Relaxed crystal structures

Zn5GeAs2S4 (P-4m2), relaxed in r2SCAN:
{"group": "P-4m2", "cell": {"a": 3.881, "c": 16.369}, "sites": [["Ge", "1a", 0, 0, 0], ["As", "2g", 0, 0.5, 0.0898], ["Zn", "2f", 0.5, 0.5, 0.1769], ["S", "2g", 0, 0.5, 0.7416], ["Zn", "2e", 0, 0, 0.3391], ["S", "2g", 0, 0.5, 0.4195], ["Zn", "1c", 0.5, 0.5, 0.5]]}

Hg4Zn3Se2S5 (C2), relaxed in r2SCAN:
{"group": "C2", "cell": {"a": 12.772, "b": 5.8, "c": 9.123, "beta": 98.98}, "sites": [["Zn", "2a", 0, 0.015, 0], ["Zn", "4c", 0.8595, -0.0068, 0.5722], ["Hg", "4c", 0.7873, 0.4963, 0.8338], ["Hg", "4c", 0.0708, 0.4874, 0.7053], ["Se", "4c", 0.1367, 0.7582, 0.9346], ["S", "4c", 0.9308, 0.2121, 0.7819], ["S", "4c", 0.7183, 0.7519, 0.6128], ["S", "2b", 0, 0.782, 0.5]]}

AgHgZnInS4 (I-4), relaxed in r2SCAN:
{"group": "I-4", "cell": {"a": 5.642, "c": 11.816}, "sites": [["Zn", "2a", 0, 0, 0], ["In", "2b", 0, 0, 0.5], ["Ag", "2c", 0, 0.5, 0.25], ["Hg", "2d", 0, 0.5, 0.75], ["S", "8g", 0.2377, 0.2412, 0.1157]]}

AgHgZnInSeS3 (P1), relaxed in r2SCAN:
{"group": "P1", "cell": {"a": 5.708, "b": 5.708, "c": 7.205, "alpha": 113.66, "beta": 113.35, "gamma": 89.31}, "sites": [["Zn", "1a", 0.988, 0.988, 0.992], ["In", "1a", 0.5019, 0.5025, 0.9979], ["Ag", "1a", 0.2396, 0.784, 0.517], ["Hg", "1a", 0.7556, 0.2516, 0.502], ["Se", "1a", 0.3447, 0.366, 0.2379], ["S", "1a", 0.8716, 0.873, 0.2257], ["S", "1a", 0.1243, 0.6437, 0.7664], ["S", "1a", 0.644, 0.1245, 0.7668]]}

AgHgZnInSeS3 (P1), relaxed in r2SCAN:
{"group": "P1", "cell": {"a": 5.845, "b": 5.871, "c": 6.987, "alpha": 114.38, "beta": 114.41, "gamma": 90.13}, "sites": [["Zn", "1a", 0.988, 0.988, 0.992], ["Ag", "1a", 0.509, 0.5085, 0.9805], ["In", "1a", 0.2454, 0.7548, 0.5013], ["Hg", "1a", 0.7515, 0.2489, 0.5026], ["Se", "1a", 0.3468, 0.3598, 0.2257], ["S", "1a", 0.891, 0.881, 0.2402], ["S", "1a", 0.1175, 0.6519, 0.7593], ["S", "1a", 0.6365, 0.1045, 0.76]]}

CuHgZnGaSeS3 (P1), relaxed in r2SCAN:
{"group": "P1", "cell": {"a": 5.588, "b": 5.599, "c": 6.721, "alpha": 114.37, "beta": 114.82, "gamma": 89.98}, "sites": [["Zn", "1a", 0.988, 0.988, 0.992], ["Cu", "1a", 0.5078, 0.5066, 0.9814], ["Ga", "1a", 0.2446, 0.7583, 0.5033], ["Hg", "1a", 0.7529, 0.246, 0.5007], ["Se", "1a", 0.3477, 0.3907, 0.2256], ["S", "1a", 0.8829, 0.8463, 0.2337], ["S", "1a", 0.1526, 0.6519, 0.7627], ["S", "1a", 0.6069, 0.1145, 0.7635]]}

AgHgZnInSeS3 (P1), relaxed in HSEsol:
{"group": "P1", "cell": {"a": 5.778, "b": 5.797, "c": 6.937, "alpha": 114.27, "beta": 114.35, "gamma": 90.15}, "sites": [["Zn", "1a", 0.988, 0.988, 0.992], ["Ag", "1a", 0.508, 0.5076, 0.9839], ["In", "1a", 0.2462, 0.7558, 0.5018], ["Hg", "1a", 0.7547, 0.2483, 0.5035], ["Se", "1a", 0.3502, 0.3608, 0.2296], ["S", "1a", 0.8899, 0.8808, 0.2414], ["S", "1a", 0.1185, 0.6499, 0.7585], ["S", "1a", 0.6364, 0.107, 0.7589]]}

AgHgZnInSeS3 (P2221), relaxed in r2SCAN:
{"group": "P222_1", "cell": {"a": 5.805, "b": 11.438, "c": 5.851}, "sites": [["Ag", "2c", 0, 0.8494, 0.25], ["In", "2d", 0.5, 0.1331, 0.25], ["Zn", "2c", 0, 0.3824, 0.25], ["Hg", "2d", 0.5, 0.6165, 0.25], ["Se", "2a", 0.2426, 0, 0], ["S", "2b", 0.2147, 0.5, 0], ["S", "4e", 0.757, 0.2651, 0.0263]]}

AgHgZnInSeS3 (Pc), relaxed in r2SCAN:
{"group": "Pn", "cell": {"a": 6.693, "b": 7.075, "c": 8.24, "beta": 90}, "sites": [["Zn", "2a", 0.002, 0.811, 0.125], ["Ag", "2a", 0.9781, 0.8413, 0.6242], ["In", "2a", 0.5018, 0.669, 0.8775], ["Hg", "2a", 0.5054, 0.6626, 0.3737], ["S", "2a", 0.3512, 0.8175, 0.1204], ["Se", "2a", 0.3775, 0.86, 0.6287], ["S", "2a", 0.873, 0.6794, 0.8879], ["S", "2a", 0.8892, 0.6652, 0.362]]}
